Relaxed structures from a DFT study of Al on Si's site at the 30° Shockley partial in Si (Fd-3m)

They can include metastable forms and reference structures, such as a clean host or a free molecule. Learned potentials proposed many of the starting structures, and made any amorphous part.

The defect in the dipole's cell (AlSi575, charge -1), relaxed in r2SCAN:
576
Lattice="20.5541 -18.8822 0.9265 19.5229 18.8822 -0.7957 0 0 15.3992" pbc="T T T"
Si 12.002 9.031 -0.319
Si 27.561 9.823 -0.265
Si 16.499 5.893 -0.151
Si 25.381 6.669 -0.176
Si 25.358 9.018 -0.185
Si 14.239 9.812 -0.203
Si 14.26 12.179 -0.181
Si 16.548 3.538 -0.085
Si 23.226 3.528 -0.073
Si 23.172 5.881 -0.126
Si 18.725 6.668 -0.123
Si 18.707 9.025 -0.138
Si 20.931 9.806 -0.134
Si 20.939 12.162 -0.105
Si 23.159 12.947 -0.131
Si 16.502 12.954 -0.116
Si 23.194 15.303 -0.065
Si 21.018 2.739 -0.047
Si 16.56 15.313 -0.042
Si 18.802 16.107 -0.017
Si 12.379 -0.411 0.14
Si 18.913 -0.398 0.082
Si 14.55 0.39 0.068
Si 21.118 0.386 0.061
Si 12.422 -2.779 0.266
Si 25.756 -2.749 0.252
Si 28.088 -6.66 0.403
Si 10.288 -6.036 0.435
Si 10.284 -3.728 0.436
Si 30.329 -3.443 0.444
Si 30.323 -5.835 0.503
Si 8.047 -6.728 0.555
Si 5.879 -2.777 0.671
Si 32.599 -2.715 0.829
Si 5.954 -0.397 0.849
Si 3.789 0.401 0.938
Si 39.552 -0.408 1.067
Si 37.362 0.399 1.12
Si 4.067 2.753 1.158
Si 6.334 3.528 1.242
Si 32.822 -0.374 1.282
Si 6.378 5.894 1.319
Si 33.116 3.609 1.433
Si 33.135 5.948 1.479
Si 8.628 6.648 1.517
Si 28.699 6.716 1.608
Si 28.683 9.054 1.629
Si 10.884 9.842 1.575
Si 9.186 -0.625 1.717
Si 10.95 2.694 1.681
Si 30.907 2.875 1.651
Si 13.137 5.881 1.681
Si 26.504 5.895 1.736
Si 15.359 9.032 1.738
Si 13.173 3.517 1.762
Si 26.548 3.541 1.787
Si 19.842 5.881 1.81
Si 15.367 6.671 1.759
Si 22.059 6.663 1.8
Si 22.037 9.016 1.788
Si 17.591 9.811 1.784
Si 24.252 9.798 1.751
Si 24.254 12.146 1.776
Si 17.608 12.17 1.813
Si 19.837 12.953 1.829
Si 28.83 -0.378 1.943
Si 24.478 0.389 1.939
Si 17.677 2.748 1.861
Si 24.349 2.742 1.852
Si 19.896 3.527 1.867
Si 19.887 15.31 1.901
Si 22.113 16.106 1.884
Si 15.596 -0.4 2.041
Si 22.272 -0.403 1.977
Si 11.246 0.367 2.037
Si 17.799 0.398 2
Si 17.966 -16.114 2.096
Si 20.192 -15.317 2.079
Si 20.176 -3.537 2.113
Si 15.726 -2.755 2.128
Si 22.395 -2.755 2.119
Si 20.241 -12.96 2.153
Si 15.824 -12.156 2.205
Si 22.473 -12.179 2.169
Si 15.822 -9.807 2.23
Si 22.483 -9.816 2.189
Si 18.042 -9.029 2.198
Si 24.721 -9.043 2.246
Si 18.017 -6.674 2.181
Si 24.706 -6.68 2.224
Si 13.571 -5.906 2.242
Si 20.236 -5.893 2.175
Si 13.527 -3.553 2.191
Si 26.901 -3.528 2.219
Si 11.38 -9.066 2.345
Si 26.938 -5.892 2.301
Si 9.17 -2.885 2.328
Si 29.125 -2.705 2.3
Si 30.89 0.615 2.262
Si 29.213 -9.85 2.397
Si 11.375 -6.728 2.37
Si 31.452 -6.657 2.462
Si 6.942 -5.958 2.5
Si 6.962 -3.62 2.547
Si 33.701 -5.903 2.661
Si 33.745 -3.539 2.736
Si 7.256 0.364 2.697
Si 36.013 -2.772 2.817
Si 2.717 -0.407 2.86
Si 0.526 0.399 2.912
Si 36.291 -0.418 3.038
Si 34.126 0.384 3.131
Si 7.476 2.706 3.152
Si 34.2 2.765 3.308
Si 32.026 6.716 3.423
Si 9.747 3.434 3.536
Si 29.791 3.716 3.542
Si 9.752 5.826 3.478
Si 29.787 6.025 3.543
Si 11.994 9.032 3.533
Si 11.988 6.65 3.578
Si 27.581 9.809 3.584
Si 14.317 2.736 3.729
Si 27.653 2.768 3.713
Si 16.494 5.885 3.7
Si 23.183 5.881 3.722
Si 18.721 6.666 3.727
Si 25.393 6.673 3.67
Si 18.707 9.023 3.711
Si 25.368 9.023 3.664
Si 14.232 9.816 3.65
Si 20.931 9.807 3.716
Si 14.253 12.185 3.675
Si 20.945 12.164 3.743
Si 16.495 12.956 3.741
Si 23.168 12.95 3.716
Si 27.695 0.401 3.839
Si 21.027 2.742 3.801
Si 16.543 3.528 3.767
Si 23.235 3.528 3.775
Si 16.548 15.315 3.818
Si 23.215 15.308 3.78
Si 18.788 16.107 3.84
Si 18.952 -0.386 3.914
Si 25.524 -0.4 3.913
Si 14.439 0.386 3.949
Si 21.16 0.39 3.899
Si 21.276 -16.115 3.997
Si 16.884 -15.312 4.046
Si 23.524 -15.334 4.013
Si 19.052 -2.735 4.021
Si 12.226 -0.429 4.047
Si 16.92 -12.955 4.113
Si 23.579 -12.982 4.09
Si 19.14 -12.169 4.088
Si 19.15 -9.811 4.123
Si 21.383 -9.043 4.11
Si 21.347 -6.682 4.111
Si 16.907 -5.895 4.11
Si 23.573 -5.902 4.135
Si 16.849 -3.541 4.052
Si 23.523 -3.545 4.068
Si 12.416 -2.776 4.123
Si 25.742 -2.748 4.107
Si 25.818 -12.187 4.159
Si 12.499 -9.835 4.239
Si 25.864 -9.817 4.178
Si 14.699 -9.03 4.157
Si 14.694 -6.68 4.154
Si 28.098 -9.041 4.291
Si 28.092 -6.66 4.253
Si 10.245 -5.916 4.292
Si 30.33 -5.84 4.348
Si 10.226 -3.555 4.3
Si 30.344 -3.452 4.287
Si 8.046 -6.727 4.407
Si 5.919 -2.793 4.513
Si 6.132 -0.431 4.637
Si 32.628 -2.735 4.658
Si 3.925 0.391 4.746
Si 30.935 0.611 4.717
Si 32.985 -0.405 5.027
Si 39.493 -0.407 4.958
Si 37.299 0.397 5.022
Si 4.082 2.755 5.004
Si 6.345 3.521 5.077
Si 6.383 5.89 5.161
Si 33.133 3.612 5.254
Si 33.141 5.95 5.323
Si 30.933 2.864 5.372
Si 8.629 6.647 5.363
Si 10.875 9.843 5.43
Si 10.921 2.681 5.545
Si 13.126 5.87 5.534
Si 28.697 6.721 5.507
Si 28.687 9.058 5.505
Si 13.158 3.502 5.616
Si 26.543 3.547 5.638
Si 26.501 5.899 5.594
Si 15.36 6.662 5.609
Si 22.062 6.663 5.646
Si 15.356 9.025 5.585
Si 22.037 9.015 5.636
Si 17.59 9.806 5.633
Si 24.253 9.796 5.599
Si 24.25 12.144 5.629
Si 28.988 -0.358 5.692
Si 17.683 2.747 5.709
Si 24.345 2.745 5.709
Si 19.9 3.527 5.715
Si 19.845 5.881 5.658
Si 17.611 12.165 5.659
Si 19.841 12.952 5.676
Si 19.895 15.309 5.744
Si 22.123 16.107 5.724
Si 15.632 -0.401 5.846
Si 17.828 0.395 5.824
Si 24.444 0.392 5.833
Si 20.183 -15.311 5.936
Si 22.248 -0.402 5.855
Si 17.955 -16.116 5.956
Si 20.239 -12.953 6.009
Si 22.478 -12.178 6
Si 22.513 -9.835 6.004
Si 18.019 -9.034 6.049
Si 18.022 -6.677 6.035
Si 20.232 -5.866 6.025
Si 13.535 -3.557 6.04
Si 20.167 -3.522 5.952
Si 15.733 -2.755 5.97
Si 22.39 -2.754 5.973
Si 11.09 0.348 5.987
Si 15.826 -12.154 6.051
Si 15.809 -9.802 6.067
Si 24.727 -9.045 6.076
Si 24.708 -6.677 6.077
Si 13.578 -5.91 6.085
Si 26.942 -5.882 6.146
Si 26.917 -3.512 6.065
Si 29.153 -2.691 6.134
Si 11.386 -9.069 6.173
Si 11.38 -6.732 6.171
Si 29.203 -9.851 6.251
Si 31.444 -6.656 6.317
Si 9.144 -2.875 6.306
Si 6.937 -5.961 6.354
Si 6.944 -3.624 6.425
Si 33.69 -5.897 6.52
Si 33.73 -3.529 6.603
Si 35.993 -2.764 6.677
Si 2.777 -0.406 6.657
Si 0.585 0.402 6.722
Si 7.091 0.394 6.651
Si 36.152 -0.4 6.935
Si 9.141 -0.622 6.961
Si 33.941 0.414 7.043
Si 7.446 2.725 7.022
Si 34.152 2.774 7.166
Si 9.744 5.832 7.331
Si 32.032 6.718 7.272
Si 9.731 3.443 7.392
Si 29.853 3.547 7.379
Si 29.834 5.907 7.386
Si 11.983 6.651 7.429
Si 11.994 9.031 7.381
Si 27.567 9.823 7.434
Si 16.499 5.89 7.548
Si 25.383 6.669 7.523
Si 25.362 9.018 7.515
Si 14.233 9.811 7.497
Si 14.258 12.179 7.519
Si 27.855 0.426 7.632
Si 14.33 2.736 7.574
Si 27.664 2.77 7.556
Si 16.55 3.534 7.614
Si 23.227 3.529 7.627
Si 23.173 5.882 7.574
Si 18.725 6.668 7.576
Si 18.707 9.024 7.561
Si 20.931 9.806 7.565
Si 20.94 12.162 7.594
Si 23.159 12.948 7.568
Si 16.501 12.954 7.584
Si 23.194 15.304 7.634
Si 25.644 -0.386 7.73
Si 21.019 2.74 7.653
Si 16.559 15.313 7.658
Si 18.802 16.107 7.683
Si 21.289 -16.111 7.839
Si 12.38 -0.412 7.84
Si 18.913 -0.397 7.782
Si 14.552 0.389 7.767
Si 21.119 0.386 7.76
Si 16.851 -15.329 7.899
Si 23.53 -15.316 7.863
Si 23.575 -12.956 7.939
Si 19.107 -12.178 7.937
Si 21.351 -6.616 7.949
Si 16.843 -3.539 7.904
Si 23.547 -3.523 7.914
Si 19.05 -2.749 7.879
Si 16.9 -12.979 7.963
Si 25.82 -12.19 8.005
Si 19.09 -9.838 7.966
Si 25.837 -9.82 8.03
Si 14.707 -9.035 8.015
Al 21.37 -9.033 7.972
Si 14.686 -6.684 8.008
Si 16.898 -5.894 7.957
Si 23.575 -5.871 7.98
Si 12.424 -2.78 7.965
Si 25.766 -2.731 7.952
Si 12.494 -9.818 8.094
Si 28.078 -9.043 8.147
Si 28.084 -6.66 8.102
Si 10.29 -6.036 8.135
Si 10.285 -3.728 8.135
Si 30.327 -3.444 8.143
Si 30.32 -5.836 8.203
Si 8.049 -6.728 8.254
Si 5.878 -2.775 8.37
Si 32.597 -2.718 8.53
Si 5.952 -0.394 8.548
Si 3.788 0.409 8.641
Si 39.552 -0.407 8.767
Si 37.361 0.398 8.82
Si 4.063 2.763 8.863
Si 6.331 3.531 8.943
Si 32.819 -0.378 8.984
Si 6.374 5.897 9.018
Si 33.114 3.608 9.133
Si 33.134 5.947 9.18
Si 8.624 6.649 9.218
Si 28.701 6.717 9.308
Si 28.687 9.055 9.33
Si 10.875 9.841 9.277
Si 9.186 -0.625 9.416
Si 10.949 2.694 9.379
Si 30.906 2.874 9.352
Si 13.135 5.881 9.379
Si 26.506 5.896 9.437
Si 15.358 9.032 9.435
Si 24.254 9.798 9.449
Si 13.173 3.517 9.461
Si 26.549 3.543 9.487
Si 19.843 5.88 9.51
Si 15.367 6.67 9.458
Si 22.06 6.663 9.5
Si 22.038 9.016 9.486
Si 17.59 9.81 9.483
Si 24.255 12.146 9.474
Si 17.607 12.17 9.512
Si 19.837 12.953 9.528
Si 28.831 -0.377 9.642
Si 24.479 0.392 9.638
Si 17.679 2.746 9.562
Si 24.351 2.745 9.552
Si 19.897 3.526 9.567
Si 19.887 15.31 9.6
Si 22.113 16.106 9.583
Si 15.597 -0.401 9.741
Si 22.274 -0.401 9.677
Si 11.246 0.367 9.736
Si 17.801 0.394 9.703
Si 17.966 -16.115 9.795
Si 20.191 -15.311 9.778
Si 20.244 -12.953 9.844
Si 20.17 -3.521 9.826
Si 15.727 -2.755 9.827
Si 22.394 -2.752 9.816
Si 15.821 -12.156 9.903
Si 22.482 -12.179 9.886
Si 15.806 -9.805 9.943
Si 22.521 -9.834 9.941
Si 18.016 -9.036 9.888
Si 18.024 -6.678 9.877
Si 24.703 -6.683 9.916
Si 13.573 -5.907 9.942
Si 20.235 -5.866 9.864
Si 13.529 -3.554 9.892
Si 26.903 -3.527 9.918
Si 11.386 -9.066 10.048
Si 24.731 -9.049 9.965
Si 26.933 -5.892 10
Si 9.171 -2.885 10.027
Si 29.126 -2.704 10
Si 30.89 0.615 9.963
Si 29.201 -9.849 10.101
Si 11.377 -6.728 10.07
Si 31.449 -6.658 10.162
Si 6.943 -5.959 10.199
Si 6.962 -3.62 10.245
Si 33.699 -5.904 10.361
Si 33.744 -3.54 10.437
Si 7.256 0.364 10.397
Si 36.012 -2.773 10.517
Si 2.717 -0.407 10.559
Si 0.526 0.399 10.612
Si 36.29 -0.418 10.738
Si 34.125 0.383 10.83
Si 7.477 2.706 10.851
Si 34.201 2.765 11.008
Si 32.026 6.716 11.124
Si 9.747 3.434 11.236
Si 29.791 3.716 11.243
Si 9.752 5.826 11.176
Si 29.787 6.025 11.244
Si 11.994 9.032 11.231
Si 11.988 6.65 11.277
Si 14.232 9.815 11.349
Si 27.581 9.809 11.284
Si 14.317 2.736 11.428
Si 27.653 2.768 11.414
Si 16.494 5.885 11.399
Si 23.182 5.882 11.422
Si 18.721 6.666 11.426
Si 25.393 6.673 11.37
Si 18.707 9.023 11.409
Si 25.368 9.023 11.363
Si 20.931 9.807 11.414
Si 14.253 12.185 11.374
Si 20.945 12.164 11.442
Si 23.168 12.949 11.415
Si 16.495 12.955 11.44
Si 27.695 0.4 11.539
Si 21.026 2.742 11.501
Si 16.542 3.528 11.466
Si 23.235 3.528 11.475
Si 16.547 15.315 11.517
Si 23.216 15.306 11.478
Si 18.788 16.107 11.539
Si 18.952 -0.385 11.625
Si 25.524 -0.4 11.612
Si 14.439 0.386 11.648
Si 21.16 0.39 11.599
Si 21.276 -16.115 11.695
Si 16.884 -15.312 11.743
Si 23.524 -15.334 11.73
Si 19.052 -2.734 11.734
Si 12.226 -0.43 11.746
Si 16.92 -12.955 11.809
Si 23.579 -12.981 11.8
Si 19.141 -12.168 11.781
Si 19.151 -9.811 11.804
Si 21.385 -9.043 11.827
Si 21.348 -6.682 11.794
Si 16.907 -5.895 11.799
Si 23.574 -5.902 11.828
Si 16.849 -3.54 11.753
Si 23.523 -3.544 11.764
Si 12.416 -2.776 11.822
Si 25.743 -2.748 11.805
Si 25.818 -12.188 11.863
Si 12.499 -9.834 11.95
Si 25.864 -9.817 11.89
Si 14.699 -9.03 11.871
Si 14.694 -6.68 11.856
Si 28.098 -9.041 12.008
Si 28.092 -6.66 11.95
Si 10.246 -5.916 11.992
Si 30.33 -5.84 12.049
Si 10.226 -3.555 11.999
Si 30.345 -3.451 11.987
Si 8.047 -6.727 12.106
Si 5.92 -2.796 12.212
Si 6.134 -0.435 12.336
Si 32.629 -2.733 12.359
Si 3.927 0.384 12.447
Si 30.935 0.612 12.418
Si 32.987 -0.403 12.728
Si 39.493 -0.408 12.657
Si 37.3 0.398 12.722
Si 4.087 2.745 12.708
Si 6.348 3.518 12.778
Si 6.387 5.887 12.86
Si 33.134 3.614 12.954
Si 33.142 5.951 13.024
Si 30.934 2.864 13.073
Si 8.633 6.646 13.064
Si 10.883 9.843 13.132
Si 10.922 2.68 13.244
Si 13.127 5.87 13.232
Si 28.695 6.721 13.207
Si 28.683 9.057 13.207
Si 13.158 3.502 13.315
Si 26.541 3.545 13.338
Si 26.499 5.897 13.294
Si 15.361 6.663 13.307
Si 22.061 6.663 13.345
Si 15.358 9.026 13.283
Si 22.036 9.015 13.335
Si 17.591 9.805 13.331
Si 24.251 9.796 13.298
Si 24.25 12.144 13.329
Si 28.987 -0.359 13.392
Si 24.344 2.743 13.41
Si 17.682 2.751 13.411
Si 19.899 3.528 13.414
Si 19.844 5.882 13.357
Si 17.611 12.165 13.358
Si 19.841 12.951 13.375
Si 19.894 15.308 13.443
Si 22.123 16.103 13.423
Si 15.631 -0.4 13.546
Si 17.825 0.4 13.528
Si 24.442 0.389 13.533
Si 20.184 -15.316 13.635
Si 22.246 -0.404 13.555
Si 17.956 -16.114 13.654
Si 20.237 -12.958 13.701
Si 15.828 -12.153 13.748
Si 22.469 -12.174 13.719
Si 18.043 -9.028 13.738
Si 18.016 -6.674 13.731
Si 20.234 -5.894 13.716
Si 13.534 -3.556 13.741
Si 20.173 -3.537 13.664
Si 15.731 -2.755 13.669
Si 22.39 -2.757 13.67
Si 11.089 0.348 13.686
Si 15.824 -9.804 13.778
Si 22.483 -9.811 13.756
Si 24.722 -9.037 13.795
Si 24.713 -6.672 13.769
Si 13.577 -5.909 13.785
Si 26.948 -5.881 13.846
Si 26.916 -3.513 13.763
Si 29.153 -2.691 13.834
Si 11.381 -9.069 13.877
Si 11.379 -6.732 13.872
Si 29.213 -9.853 13.955
Si 31.447 -6.655 14.017
Si 9.144 -2.875 14.005
Si 6.936 -5.962 14.053
Si 6.944 -3.625 14.124
Si 33.692 -5.896 14.22
Si 33.732 -3.528 14.303
Si 35.994 -2.764 14.377
Si 2.778 -0.412 14.356
Si 0.586 0.398 14.421
Si 7.092 0.391 14.351
Si 36.154 -0.4 14.634
Si 9.142 -0.623 14.661
Si 33.946 0.422 14.743
Si 7.45 2.722 14.721
Si 34.16 2.784 14.865
Si 9.748 5.83 15.031
Si 32.03 6.716 14.971
Si 9.734 3.441 15.092
Si 29.851 3.544 15.079
Si 29.831 5.905 15.086
Si 11.986 6.65 15.128
Si 27.849 0.417 15.332
Si 14.33 2.737 15.274
Si 27.66 2.764 15.256
Si 25.636 -0.398 15.431
Si 21.29 -16.115 15.539
Si 16.863 -15.315 15.599
Si 23.532 -15.326 15.562
Si 23.581 -12.965 15.639
Si 19.135 -12.172 15.636
Si 16.841 -3.539 15.604
Si 23.53 -3.538 15.613
Si 19.049 -2.752 15.579
Si 16.911 -12.957 15.662
Si 25.824 -12.194 15.705
Si 19.146 -9.814 15.664
Si 25.846 -9.823 15.73
Si 14.708 -9.034 15.714
Si 21.373 -9.035 15.669
Si 14.684 -6.684 15.708
Si 21.352 -6.676 15.652
Si 16.896 -5.894 15.656
Si 23.581 -5.897 15.68
Si 12.493 -9.819 15.794
Si 28.087 -9.042 15.848
